Relaxed surfaces of LaNiBi (P63/mmc)

Miller indices refer to the conventional cell with roughly a = 4.6 Å, c = 8.3 Å. A slab's termination, or an adsorbate's site, needn't be the most stable one. Unless it was free, the lattice is the bulk crystal's, which may come from another functional.

A (10-12) slab (6 Bi, 6 La and 6 Ni atoms), relaxed in RPBE with the first 6 atoms held:
18
Lattice="4.5999 0 0 0 11.6642 0 0 0 22.4289" pbc="T T F"
Bi 2.3 3.76 10.73
Ni 0 9.592 10.73
La 2.3 0.39 11.214
La 0 6.222 11.214
Ni 0 2.853 11.699
Bi 2.3 8.685 11.699
Bi 0 6.626 7.76
La 0 3.328 8.418
La 2.3 8.988 8.421
Bi 0 11.522 8.569
Ni 2.3 1.482 8.865
Ni 2.3 5.811 8.993
Ni 2.3 6.633 13.435
Ni 2.3 10.962 13.564
Bi 0 0.922 13.86
La 2.3 3.456 14.008
La 0 9.116 14.011
Bi 0 5.818 14.669

A (10-12) slab (6 Bi, 6 La and 6 Ni atoms), relaxed in RPBE with the first 10 atoms held:
18
Lattice="4.5999 0 0 0 11.6642 0 0 0 22.4289" pbc="T T F"
Bi 0 6.626 6.51
La 0 3.328 7.168
La 2.3 8.988 7.171
Bi 0 11.522 7.319
Ni 2.3 1.482 7.615
Ni 2.3 5.811 7.743
Bi 2.3 3.76 9.48
Ni 0 9.592 9.48
La 2.3 0.39 9.964
La 0 6.222 9.964
Bi 2.3 8.755 10.561
Ni 0 2.843 10.752
Ni 2.3 6.659 12.228
Ni 2.3 10.95 12.339
Bi 0 0.848 12.712
La 2.3 3.373 12.792
La 0 9.066 12.846
Bi 0 5.735 13.372

A (10-12) slab with N added as an adsorbate (12 Bi, 12 La, 1 N and 12 Ni atoms), relaxed in RPBE with the first 20 atoms held:
37
Lattice="9.1998 0 0 0 11.6642 0 0 0 22.4289" pbc="T T F"
Bi 0 6.626 6.51
Bi 4.6 6.626 6.51
La 0 3.328 7.168
La 4.6 3.328 7.168
La 2.3 8.988 7.171
La 6.9 8.988 7.171
Bi 0 11.522 7.319
Bi 4.6 11.522 7.319
Ni 2.3 1.482 7.615
Ni 6.9 1.482 7.615
Ni 2.3 5.811 7.743
Ni 6.9 5.811 7.743
Bi 2.3 3.76 9.48
Bi 6.9 3.76 9.48
Ni 0 9.592 9.48
Ni 4.6 9.592 9.48
La 2.3 0.39 9.964
La 6.9 0.39 9.964
La 0 6.222 9.964
La 4.6 6.222 9.964
Bi 2.3 8.577 10.355
Ni 4.606 3.005 10.673
Ni 9.194 3.005 10.673
Bi 6.9 8.818 10.717
Ni 2.3 6.627 12.229
Ni 6.9 6.622 12.254
Ni 6.9 11.178 12.318
Bi 4.678 1.104 12.644
Bi 9.122 1.105 12.644
La 2.3 3.45 12.802
La 6.9 3.542 12.811
Ni 2.3 0.066 12.882
La 0.344 9.283 13.023
La 4.256 9.283 13.023
Bi 0.012 5.86 13.393
Bi 4.588 5.86 13.393
N 2.3 10.01 13.621

A (10-12) slab (12 Bi, 12 La and 12 Ni atoms), relaxed in RPBE with the first 20 atoms held:
36
Lattice="9.1998 0 0 0 11.6642 0 0 0 22.4289" pbc="T T F"
Bi 0 6.626 6.51
Bi 4.6 6.626 6.51
La 0 3.328 7.168
La 4.6 3.328 7.168
La 2.3 8.988 7.171
La 6.9 8.988 7.171
Bi 0 11.522 7.319
Bi 4.6 11.522 7.319
Ni 2.3 1.482 7.615
Ni 6.9 1.482 7.615
Ni 2.3 5.811 7.743
Ni 6.9 5.811 7.743
Bi 2.3 3.76 9.48
Bi 6.9 3.76 9.48
Ni 0 9.592 9.48
Ni 4.6 9.592 9.48
La 2.3 0.39 9.964
La 6.9 0.39 9.964
La 0 6.222 9.964
La 4.6 6.222 9.964
Bi 2.3 8.755 10.56
Bi 6.9 8.752 10.558
Ni 0 2.844 10.768
Ni 4.6 2.844 10.768
Ni 2.3 6.661 12.23
Ni 6.9 6.654 12.231
Ni 2.3 10.947 12.336
Ni 6.9 10.94 12.336
Bi 4.603 0.834 12.716
Bi 9.197 0.834 12.716
La 2.3 3.353 12.793
La 6.9 3.362 12.797
La 0 9.053 12.849
La 4.6 9.053 12.849
Bi 0.003 5.723 13.367
Bi 4.597 5.723 13.367
